Relaxed structures from a DFT study of Mn on Cd's site at the I2 stacking fault on (0001) in CdS (P63mc)

They can include metastable forms and reference structures, such as a clean host or a free molecule. Learned potentials proposed many of the starting structures, and made any amorphous part.

A guest at one site (Cd95MnS96, net moment 5 μB), relaxed in r2SCAN:
192
Lattice="12.4917 -7.2121 0 0 14.4242 0 -2.082 -1.202 27.0713" pbc="T T T"
S 6.246 -3.605 2.54
S 10.41 -3.606 2.539
S 0.008 0.005 2.524
S 4.157 0.005 2.523
S 8.327 0.001 2.54
S 2.083 3.598 2.524
S 6.246 3.606 2.539
S 10.411 3.607 2.54
S 0.001 7.211 2.54
S 4.164 7.211 2.54
S 8.33 7.213 2.54
S 2.083 10.818 2.539
Cd 10.416 -6.012 3.368
Cd 4.164 -2.398 3.368
Cd 8.329 -2.404 3.375
Cd 2.083 1.202 3.382
Cd 6.241 1.2 3.368
Cd 10.41 1.202 3.375
Cd 0.005 4.805 3.368
Cd 4.16 4.805 3.368
Cd 8.328 4.808 3.375
Cd 2.083 8.414 3.375
Cd 6.246 8.414 3.375
Cd 0.002 12.026 3.368
S 10.412 -6.011 5.919
S 4.165 -2.402 5.92
S 8.329 -2.404 5.925
S 2.083 1.202 5.928
S 6.245 1.201 5.919
S 10.41 1.202 5.925
S 0.002 4.807 5.92
S 4.163 4.808 5.92
S 8.328 4.808 5.925
S 2.083 8.415 5.925
S 6.246 8.414 5.925
S 0.001 12.022 5.919
Cd 6.245 -3.605 6.758
Cd 10.412 -3.607 6.756
Cd -0.001 0 6.761
Cd 4.166 0 6.762
Cd 8.327 0.001 6.76
Cd 2.083 3.608 6.762
Cd 6.244 3.605 6.757
Cd 10.411 3.607 6.758
Cd 0.001 7.211 6.758
Cd 4.164 7.211 6.76
Cd 8.329 7.213 6.758
Cd 2.083 10.82 6.756
S 6.247 -3.606 9.308
S 10.41 -3.605 9.307
S 0 0 9.31
S 4.165 0 9.311
S 8.328 0.001 9.31
S 2.083 3.607 9.311
S 6.245 3.606 9.307
S 10.41 3.606 9.308
S 0 7.213 9.308
S 4.165 7.212 9.31
S 8.328 7.213 9.308
S 2.083 10.818 9.307
Cd 10.409 -6.009 10.142
Cd 4.165 -2.405 10.143
Cd 8.328 -2.404 10.144
Cd 2.083 1.202 10.143
Cd 6.247 1.203 10.147
Cd 10.41 1.203 10.144
Cd 0 4.809 10.143
Cd 4.165 4.808 10.147
Cd 8.327 4.808 10.141
Cd 2.082 8.415 10.144
Cd 6.247 8.414 10.144
Cd 0.001 12.019 10.143
S 10.409 -6.009 12.693
S 4.166 -2.405 12.694
S 8.328 -2.404 12.696
S 2.083 1.203 12.694
S 6.246 1.203 12.698
S 10.411 1.202 12.696
S 0 4.81 12.694
S 4.165 4.808 12.698
S 8.327 4.807 12.692
S 2.082 8.414 12.696
S 6.247 8.415 12.696
S 0.001 12.019 12.693
Cd 8.329 -4.808 13.536
Cd 2.083 -1.203 13.529
Cd 6.246 -1.201 13.535
Cd 10.409 -1.202 13.535
Cd 0 2.405 13.528
Cd 4.164 2.404 13.538
Cd 8.33 2.405 13.535
Cd 2.083 6.01 13.534
Cd 6.247 6.011 13.535
Cd 10.409 6.01 13.528
Cd 0.001 9.617 13.537
Cd 4.163 9.616 13.535
S 8.33 -4.809 16.088
S 2.083 -1.203 16.079
S 6.244 -1.2 16.086
S 10.409 -1.204 16.086
S 0 2.405 16.079
S 4.162 2.403 16.089
S 8.331 2.405 16.086
S 2.083 6.008 16.086
S 6.248 6.012 16.086
S 10.409 6.01 16.078
S 0 9.619 16.088
S 4.162 9.617 16.086
Cd 6.246 -3.606 16.92
Cd 10.414 -3.608 16.929
Cd 0 0 16.911
Cd 4.16 -0.002 16.929
Cd 8.328 0 16.923
Cd 2.079 3.604 16.929
Cd 6.247 3.606 16.92
Cd 10.411 3.611 16.929
Cd 0 7.212 16.92
Cd 4.164 7.212 16.923
Cd 8.333 7.21 16.929
Cd 2.082 10.823 16.929
S 6.247 -3.607 19.47
S 10.42 -3.611 19.48
S 0 0 19.458
S 4.155 -0.006 19.48
S 8.328 0 19.474
S 2.072 3.601 19.48
S 6.245 3.605 19.47
S 10.41 3.617 19.48
S 0 7.213 19.47
S 4.164 7.212 19.474
S 8.338 7.206 19.48
S 2.083 10.829 19.48
Cd 8.33 -4.809 20.301
Cd 2.068 -1.194 20.332
Cd 6.244 -1.202 20.306
Cd 10.411 -1.204 20.306
Cd 0 2.388 20.332
Cd 4.163 2.403 20.301
Cd 8.329 2.406 20.306
Cd 2.081 6.009 20.306
Cd 6.248 6.01 20.306
Cd 10.424 6.018 20.333
Cd 0 9.618 20.301
Cd 4.163 9.618 20.306
S 8.327 -4.808 22.849
S 4.165 2.404 22.849
S 0 9.615 22.849
S 1.992 -1.15 22.888
S 6.23 -1.195 22.855
S 10.412 -1.219 22.855
S 0 2.3 22.887
S 8.342 2.414 22.855
S 2.08 5.993 22.855
S 6.262 6.017 22.855
S 10.5 6.062 22.888
S 4.151 9.626 22.855
Cd 6.244 -3.605 23.682
Cd 10.427 -3.631 23.679
Mn 0 0 23.687
Cd 4.134 -0.002 23.679
Cd 8.328 0 23.679
Cd 2.065 3.58 23.679
Cd 6.248 3.607 23.682
Cd 10.424 3.633 23.679
Cd 0 7.21 23.682
Cd 4.164 7.212 23.679
Cd 8.359 7.21 23.679
Cd 2.069 10.845 23.679
S 0 0 26.122
S 6.246 -3.606 26.23
S 10.413 -3.609 26.228
S 4.16 -0.001 26.228
S 8.328 0 26.229
S 2.08 3.603 26.228
S 6.246 3.606 26.23
S 10.412 3.61 26.229
S 0.001 7.212 26.23
S 4.164 7.212 26.229
S 8.333 7.211 26.229
S 2.081 10.822 26.229
Cd -2.061 -1.19 27.044
Cd 2.063 -1.19 27.043
Cd 0.001 2.381 27.043
Cd 4.162 -4.807 27.062
Cd 8.329 -4.808 27.061
Cd 6.244 -1.201 27.061
Cd 4.164 2.404 27.061
Cd 8.33 2.406 27.062
Cd -2.081 6.008 27.062
Cd 2.082 6.008 27.061
Cd 6.249 6.011 27.062
Cd 0.001 9.617 27.061

A guest at one site (Cd95MnS96, net moment 5 μB), relaxed in r2SCAN:
192
Lattice="12.4917 -7.2121 0 0 14.4242 0 -2.082 -1.202 27.0713" pbc="T T T"
Cd 10.411 3.605 -0.002
Cd 8.328 7.213 -0.002
S 6.247 -3.607 2.546
S 10.409 -3.606 2.547
S 0.001 0 2.543
S 4.164 0 2.545
S 8.328 0 2.545
S 2.082 3.606 2.545
S 6.246 3.606 2.546
S 10.411 3.606 2.548
S 0 7.213 2.546
S 4.164 7.212 2.545
S 8.329 7.213 2.548
S 2.082 10.817 2.547
Cd 10.412 -6.011 3.383
Cd 4.164 -2.404 3.381
Cd 8.327 -2.403 3.383
Cd 2.082 1.202 3.381
Cd 6.246 1.202 3.381
Cd 10.409 1.201 3.384
Cd 0 4.808 3.381
Cd 4.164 4.808 3.381
Cd 8.328 4.808 3.382
Cd 2.083 8.413 3.383
Cd 6.245 8.413 3.384
Cd 0.001 12.022 3.383
S 10.415 -6.011 5.934
S 4.164 -2.403 5.931
S 8.327 -2.4 5.934
S 2.083 1.202 5.93
S 6.245 1.202 5.931
S 10.406 1.201 5.934
S 0.001 4.807 5.931
S 4.164 4.806 5.93
S 8.327 4.807 5.932
S 2.085 8.411 5.934
S 6.243 8.411 5.934
S 0.002 12.024 5.934
Cd 6.246 -3.608 6.764
Cd 10.409 -3.605 6.764
Cd 0.006 0.003 6.778
Cd 4.164 0.001 6.769
Cd 8.322 0.003 6.778
Cd 2.083 3.605 6.769
Cd 6.245 3.605 6.769
Cd 10.411 3.607 6.764
Cd -0.001 7.212 6.764
Cd 4.164 7.205 6.778
Cd 8.33 7.212 6.764
Cd 2.082 10.816 6.764
S 6.245 -3.612 9.314
S 10.405 -3.603 9.314
S 0.016 0.009 9.33
S 4.164 -0.001 9.318
S 8.312 0.009 9.33
S 2.081 3.606 9.318
S 6.247 3.606 9.318
S 10.415 3.61 9.314
S -0.005 7.214 9.314
S 4.164 7.194 9.33
S 8.333 7.214 9.314
S 2.083 10.812 9.314
Cd 10.415 -6.007 10.148
Cd 4.164 -2.407 10.144
Cd 8.323 -2.402 10.148
Cd 10.405 1.205 10.148
Cd -0.003 4.81 10.144
Cd 8.331 4.81 10.144
Cd 2.082 8.408 10.148
Cd 6.246 8.408 10.148
Cd 0.006 12.022 10.148
Cd 2.097 1.211 10.177
Cd 6.231 1.21 10.177
Cd 4.164 4.791 10.176
S 10.425 -6.003 12.698
S 4.164 -2.404 12.693
S 8.314 -2.394 12.699
S 10.394 1.209 12.698
S 2.172 1.254 12.733
S 6.155 1.255 12.733
S 4.164 4.704 12.733
S 0 4.808 12.693
S 8.328 4.808 12.693
S 2.083 8.397 12.699
S 6.244 8.397 12.698
S 0.014 12.03 12.698
Cd 8.328 -4.808 13.526
Cd 2.095 -1.174 13.526
Cd 6.233 -1.174 13.526
Cd 10.408 -1.201 13.527
Cd 0.03 2.401 13.526
Mn 4.164 2.405 13.532
Cd 8.297 2.401 13.526
Cd 2.1 5.986 13.526
Cd 6.228 5.986 13.526
Cd 10.412 6.011 13.526
Cd 0 9.616 13.526
Cd 4.164 9.614 13.527
S 4.163 2.404 15.968
S 8.327 -4.808 16.076
S 2.081 -1.198 16.076
S 6.245 -1.197 16.076
S 10.411 -1.203 16.076
S 0.003 2.402 16.076
S 8.323 2.402 16.076
S 2.086 6.007 16.076
S 6.241 6.007 16.076
S 10.407 6.009 16.076
S -0.001 9.616 16.076
S 4.163 9.618 16.076
Cd 6.245 -3.602 16.912
Cd 10.412 -3.608 16.912
Cd -0.003 -0.002 16.915
Cd 4.163 0.022 16.891
Cd 8.33 -0.001 16.915
Cd 2.101 3.595 16.891
Cd 6.226 3.594 16.891
Cd 10.406 3.604 16.912
Cd 0.003 7.21 16.912
Cd 4.164 7.215 16.915
Cd 8.324 7.21 16.912
Cd 2.081 10.821 16.912
S 4.164 0.008 19.443
S 2.089 3.602 19.443
S 6.238 3.602 19.443
S 6.246 -3.604 19.462
S 10.411 -3.607 19.462
S -0.001 0 19.463
S 8.329 0 19.463
S 10.408 3.606 19.462
S 0.001 7.211 19.462
S 4.164 7.213 19.463
S 8.327 7.211 19.462
S 2.082 10.819 19.462
Cd 8.328 -4.808 20.296
Cd 2.087 -1.198 20.29
Cd 6.241 -1.198 20.29
Cd 10.411 -1.202 20.297
Cd 0.006 2.407 20.29
Cd 4.164 2.404 20.302
Cd 8.322 2.407 20.29
Cd 2.083 6.004 20.29
Cd 6.245 6.004 20.29
Cd 10.409 6.01 20.297
Cd 0 9.616 20.296
Cd 4.164 9.618 20.297
S 8.328 -4.808 22.846
S 2.084 -1.201 22.841
S 6.244 -1.201 22.841
S 10.41 -1.202 22.847
S 0.002 2.405 22.841
S 4.164 2.404 22.848
S 8.326 2.405 22.841
S 2.082 6.008 22.841
S 6.246 6.008 22.841
S 10.41 6.01 22.847
S 0 9.616 22.846
S 4.164 9.616 22.847
Cd 6.246 -3.604 23.68
Cd 10.411 -3.607 23.68
Cd 0.002 0.001 23.677
Cd 4.164 -0.001 23.683
Cd 8.327 0.001 23.678
Cd 2.081 3.607 23.683
Cd 6.247 3.607 23.684
Cd 10.408 3.605 23.68
Cd 0.002 7.211 23.68
Cd 4.164 7.21 23.678
Cd 8.326 7.211 23.68
Cd 2.082 10.82 23.68
S 6.246 -3.606 26.231
S 10.41 -3.606 26.231
S 0.001 0 26.228
S 4.164 0 26.232
S 8.328 0 26.229
S 2.082 3.606 26.232
S 6.247 3.606 26.233
S 10.41 3.605 26.231
S 0 7.212 26.231
S 4.165 7.212 26.229
S 8.327 7.212 26.231
S 2.082 10.818 26.231
Cd 4.164 -4.809 27.067
Cd 8.328 -4.808 27.067
Cd -2.082 -1.202 27.064
Cd 2.081 -1.202 27.066
Cd 6.247 -1.202 27.066
Cd 0 2.403 27.066
Cd 4.164 2.404 27.067
Cd -2.082 6.01 27.067
Cd 2.083 6.011 27.066
Cd 0 9.616 27.067

A guest at one site (Cd95MnS96, net moment 5 μB), relaxed in r2SCAN:
192
Lattice="12.4917 -7.2121 0 0 14.4242 0 -2.082 -1.202 27.0713" pbc="T T T"
Cd 6.246 -3.606 0
Cd 10.411 -3.607 0.002
Cd 8.328 0 0
Cd 6.245 3.605 0.003
Cd 10.411 3.606 0
Cd 0 7.211 0
Cd 4.165 7.211 0
Cd 8.329 7.213 0
Cd 2.082 10.819 0.002
S -0.001 -0.001 2.543
S 4.166 -0.001 2.543
S 2.083 3.607 2.543
S 6.244 -3.605 2.551
S 10.412 -3.607 2.552
S 8.326 0.002 2.551
S 6.244 3.605 2.553
S 10.413 3.607 2.551
S 0 7.209 2.551
S 4.165 7.209 2.551
S 8.331 7.214 2.551
S 2.082 10.821 2.553
Cd 10.415 -6.012 3.39
Cd 4.164 -2.4 3.39
Cd 8.328 -2.404 3.381
Cd 2.082 1.202 3.372
Cd 6.242 1.2 3.391
Cd 10.41 1.202 3.384
Cd 0.004 4.805 3.39
Cd 4.161 4.805 3.391
Cd 8.329 4.808 3.381
Cd 2.083 8.414 3.381
Cd 6.246 8.414 3.384
Cd 0.001 12.025 3.39
S 10.42 -6.016 5.941
S 4.165 -2.393 5.941
S 8.33 -2.405 5.931
S 2.082 1.202 5.918
S 6.237 1.196 5.942
S 10.41 1.202 5.935
S 0.01 4.803 5.941
S 4.155 4.803 5.942
S 8.327 4.807 5.931
S 2.083 8.416 5.931
S 6.246 8.414 5.935
S 0 12.031 5.941
Cd 6.246 -3.604 6.767
Cd 10.412 -3.607 6.764
Cd 0.014 0.008 6.793
Cd 4.15 0.008 6.793
Cd 8.326 -0.001 6.767
Cd 2.082 3.59 6.793
Cd 6.245 3.605 6.764
Cd 10.411 3.608 6.767
Cd 0.002 7.211 6.767
Cd 4.163 7.211 6.767
Cd 8.33 7.211 6.767
Cd 2.083 10.82 6.764
S 6.234 -3.596 9.316
S 10.411 -3.606 9.312
S 8.313 0.005 9.316
S 0.09 0.052 9.348
S 4.075 0.052 9.348
S 2.082 3.502 9.348
S 6.246 3.606 9.312
S 10.423 3.616 9.316
S 0.003 7.196 9.316
S 4.162 7.196 9.316
S 8.343 7.218 9.316
S 2.082 10.819 9.312
Cd 10.44 -6.014 10.139
Cd 4.153 -2.376 10.139
Cd 8.328 -2.404 10.143
Mn 2.082 1.202 10.143
Cd 6.216 1.198 10.139
Cd 10.41 1.202 10.138
Cd 0.019 4.784 10.139
Cd 4.146 4.784 10.139
Cd 8.329 4.808 10.143
Cd 2.082 8.413 10.143
Cd 6.246 8.414 10.138
Cd 0.012 12.048 10.139
S 2.082 1.202 12.579
S 10.415 -6.013 12.689
S 4.165 -2.399 12.689
S 8.331 -2.406 12.693
S 6.242 1.199 12.689
S 10.41 1.202 12.689
S 0.005 4.806 12.689
S 4.159 4.806 12.689
S 8.326 4.806 12.693
S 2.082 8.417 12.693
S 6.246 8.414 12.689
S 0 12.025 12.689
Cd 8.332 -4.812 13.525
Cd 2.082 -1.18 13.502
Cd 6.249 -1.204 13.529
Cd 10.415 -1.203 13.524
Cd 0.02 2.393 13.502
Cd 4.145 2.393 13.502
Cd 8.325 2.4 13.524
Cd 2.082 6.013 13.529
Cd 6.242 6.009 13.524
Cd 10.407 6.009 13.529
Cd -0.001 9.621 13.525
Cd 4.166 9.621 13.524
S 8.331 -4.81 16.075
S 2.082 -1.193 16.055
S 6.248 -1.203 16.078
S 10.413 -1.203 16.075
S 0.008 2.399 16.055
S 4.156 2.399 16.055
S 8.326 2.401 16.075
S 2.082 6.012 16.078
S 6.243 6.009 16.075
S 10.409 6.009 16.079
S 0 9.619 16.075
S 4.165 9.619 16.075
Cd 6.249 -3.607 16.915
Cd 10.419 -3.611 16.904
Cd 0.001 0 16.91
Cd 4.164 0 16.91
Cd 8.331 -0.002 16.915
Cd 2.082 3.605 16.91
Cd 6.238 3.601 16.904
Cd 10.407 3.605 16.915
Cd 0.001 7.215 16.915
Cd 4.164 7.215 16.915
Cd 8.325 7.21 16.915
Cd 2.082 10.828 16.904
S 6.247 -3.606 19.464
S 10.413 -3.608 19.456
S 0.001 0 19.459
S 4.164 0 19.459
S 8.329 -0.001 19.465
S 2.082 3.605 19.459
S 6.244 3.604 19.455
S 10.409 3.605 19.465
S 0.001 7.213 19.464
S 4.164 7.213 19.465
S 8.327 7.211 19.465
S 2.082 10.821 19.456
Cd 8.331 -4.808 20.296
Cd 2.083 -1.202 20.298
Cd 6.246 -1.202 20.298
Cd 10.411 -1.205 20.297
Cd 0.001 2.404 20.298
Cd 4.164 2.404 20.298
Cd 8.325 2.404 20.297
Cd 2.082 6.009 20.298
Cd 6.245 6.007 20.297
Cd 10.411 6.01 20.296
Cd 0.002 9.618 20.296
Cd 4.163 9.618 20.297
S 8.328 -4.807 22.847
S 2.083 -1.202 22.847
S 6.246 -1.202 22.848
S 10.411 -1.202 22.848
S 0.001 2.404 22.847
S 4.165 2.404 22.847
S 8.327 2.404 22.848
S 2.082 6.01 22.848
S 6.246 6.009 22.848
S 10.41 6.01 22.847
S 0.001 9.616 22.847
S 4.164 9.616 22.848
Cd 6.247 -3.606 23.685
Cd 10.41 -3.606 23.684
Cd 0 0 23.682
Cd 4.165 0 23.683
Cd 8.328 0 23.684
Cd 2.083 3.606 23.683
Cd 6.246 3.606 23.688
Cd 10.41 3.605 23.681
Cd 0 7.212 23.685
Cd 4.164 7.212 23.684
Cd 8.328 7.212 23.681
Cd 2.082 10.818 23.684
S 6.247 -3.606 26.236
S 10.409 -3.606 26.233
S 0 0 26.232
S 4.165 0.001 26.233
S 8.328 0 26.235
S 2.084 3.606 26.233
S 6.246 3.606 26.238
S 10.41 3.605 26.232
S 0 7.212 26.236
S 4.164 7.212 26.235
S 8.327 7.213 26.232
S 2.082 10.817 26.233
Cd 2.083 -1.203 27.065
Cd 0.001 2.405 27.065
Cd 10.409 6.009 27.064

A guest at one site (Cd95MnS96, net moment 5 μB), relaxed in r2SCAN:
192
Lattice="12.4917 -7.2121 0 0 14.4242 0 -2.082 -1.202 27.0713" pbc="T T T"
S 6.246 -3.606 2.542
S 10.41 -3.607 2.541
S 0 0 2.545
S 4.165 0 2.545
S 8.328 0 2.543
S 2.083 3.606 2.545
S 6.246 3.606 2.541
S 10.411 3.606 2.542
S 0.001 7.211 2.542
S 4.165 7.211 2.543
S 8.329 7.213 2.542
S 2.082 10.818 2.541
Cd 10.41 -6.01 3.38
Cd 4.164 -2.405 3.379
Cd 8.328 -2.405 3.378
Cd 2.083 1.202 3.38
Cd 6.247 1.203 3.38
Cd 10.411 1.202 3.378
Cd 0 4.808 3.379
Cd 4.166 4.807 3.38
Cd 8.329 4.808 3.376
Cd 2.082 8.414 3.378
Cd 6.247 8.415 3.378
Cd 0.001 12.019 3.38
S 10.41 -6.01 5.93
S 4.163 -2.404 5.929
S 8.328 -2.406 5.928
S 2.083 1.202 5.93
S 6.246 1.203 5.93
S 10.412 1.202 5.929
S 0 4.807 5.929
S 4.165 4.806 5.93
S 8.329 4.809 5.927
S 2.081 8.414 5.928
S 6.247 8.415 5.929
S 0.001 12.02 5.93
Cd 6.244 -3.605 6.767
Cd 10.41 -3.606 6.766
Cd 0 0 6.765
Cd 4.164 0 6.766
Cd 8.329 0 6.76
Cd 2.082 3.606 6.766
Cd 6.249 3.608 6.768
Cd 10.41 3.606 6.766
Cd 0.001 7.21 6.767
Cd 4.164 7.212 6.76
Cd 8.328 7.211 6.766
Cd 2.082 10.818 6.766
S 6.239 -3.602 9.317
S 10.409 -3.607 9.317
S 0 0 9.315
S 4.164 0.001 9.317
S 8.328 0 9.31
S 2.083 3.606 9.317
S 6.254 3.61 9.318
S 10.411 3.605 9.316
S 0.001 7.204 9.317
S 4.164 7.212 9.31
S 8.328 7.213 9.316
S 2.082 10.817 9.317
Cd 8.326 -2.403 10.145
Cd 6.249 1.204 10.145
Cd 10.411 1.199 10.145
Cd 4.167 4.809 10.145
Cd 2.082 8.411 10.145
Cd 6.244 8.416 10.145
Cd 10.411 -6.011 10.151
Cd 4.158 -2.4 10.16
Cd 2.081 1.201 10.151
Cd 0 4.801 10.16
Cd 8.335 4.812 10.16
Cd 0 12.021 10.151
S 10.41 -6.01 12.702
S 4.149 -2.395 12.713
S 8.322 -2.401 12.696
S 2.083 1.202 12.702
S 6.252 1.206 12.696
S 10.411 1.196 12.695
S 0 4.79 12.713
S 4.17 4.811 12.696
S 8.344 4.817 12.713
S 2.082 8.408 12.696
S 6.241 8.418 12.695
S 0 12.019 12.702
Cd 8.325 -4.806 13.529
Cd 6.242 -1.198 13.535
Cd 10.41 -1.208 13.535
Cd 4.168 2.406 13.528
Cd 8.334 2.406 13.535
Cd 2.083 6.004 13.535
Cd 6.251 6.014 13.535
Cd 0 9.612 13.529
Cd 4.159 9.618 13.535
Cd 2.068 -1.194 13.564
Cd 0.001 2.387 13.564
Cd 10.425 6.019 13.564
S 8.327 -4.807 16.078
S 6.23 -1.194 16.085
S 10.411 -1.22 16.085
S 1.992 -1.15 16.12
S 0 2.3 16.12
S 4.166 2.405 16.077
S 8.343 2.414 16.085
S 2.081 5.992 16.085
S 6.262 6.018 16.085
S 10.501 6.062 16.121
S 0 9.614 16.078
S 4.149 9.626 16.085
Cd 6.243 -3.604 16.914
Cd 10.427 -3.632 16.914
Mn 0.001 0 16.923
Cd 4.134 -0.001 16.914
Cd 8.328 0 16.913
Cd 2.066 3.58 16.914
Cd 6.25 3.608 16.914
Cd 10.425 3.633 16.914
Cd 0 7.208 16.914
Cd 4.164 7.212 16.913
Cd 8.359 7.211 16.914
Cd 2.068 10.845 16.914
S 0 0 19.357
S 6.246 -3.606 19.463
S 10.413 -3.61 19.463
S 4.16 -0.001 19.463
S 8.328 0 19.463
S 2.08 3.603 19.463
S 6.247 3.606 19.463
S 10.412 3.61 19.463
S 0 7.212 19.463
S 4.164 7.212 19.463
S 8.332 7.212 19.463
S 2.081 10.822 19.463
Cd 8.328 -4.808 20.295
Cd 2.063 -1.191 20.277
Cd 6.244 -1.201 20.295
Cd 10.411 -1.205 20.295
Cd 0.001 2.381 20.278
Cd 4.164 2.404 20.295
Cd 8.33 2.406 20.295
Cd 2.082 6.008 20.295
Cd 6.249 6.011 20.295
Cd 10.43 6.021 20.277
Cd 0 9.616 20.295
Cd 4.162 9.618 20.295
S 8.328 -4.808 22.845
S 2.075 -1.198 22.829
S 6.245 -1.202 22.845
S 10.411 -1.203 22.845
S 0.001 2.395 22.829
S 4.165 2.404 22.845
S 8.329 2.405 22.845
S 2.082 6.009 22.845
S 6.247 6.01 22.845
S 10.418 6.014 22.829
S 0.001 9.616 22.845
S 4.164 9.617 22.845
Cd 6.246 -3.606 23.68
Cd 10.415 -3.61 23.673
Cd 0.001 0 23.687
Cd 4.159 -0.002 23.673
Cd 8.328 0 23.68
Cd 2.078 3.602 23.673
Cd 6.247 3.606 23.68
Cd 10.411 3.611 23.673
Cd 0.001 7.212 23.68
Cd 4.164 7.212 23.68
Cd 8.334 7.21 23.673
Cd 2.081 10.824 23.673
S 6.247 -3.606 26.23
S 10.412 -3.608 26.224
S 0 0 26.233
S 4.163 -0.001 26.225
S 8.328 0 26.23
S 2.081 3.605 26.225
S 6.246 3.606 26.23
S 10.41 3.608 26.224
S 0.001 7.212 26.23
S 4.164 7.212 26.23
S 8.33 7.211 26.224
S 2.082 10.82 26.224
Cd 4.163 -4.808 27.063
Cd 8.33 -4.809 27.061
Cd 2.084 -1.203 27.067
Cd 6.245 -1.201 27.064
Cd 0.001 2.405 27.067
Cd 4.163 2.403 27.061
Cd 8.33 2.404 27.063
Cd -2.081 6.008 27.063
Cd 2.082 6.008 27.064
Cd 6.248 6.011 27.063
Cd 0 9.618 27.061
Cd -2.083 13.221 27.067
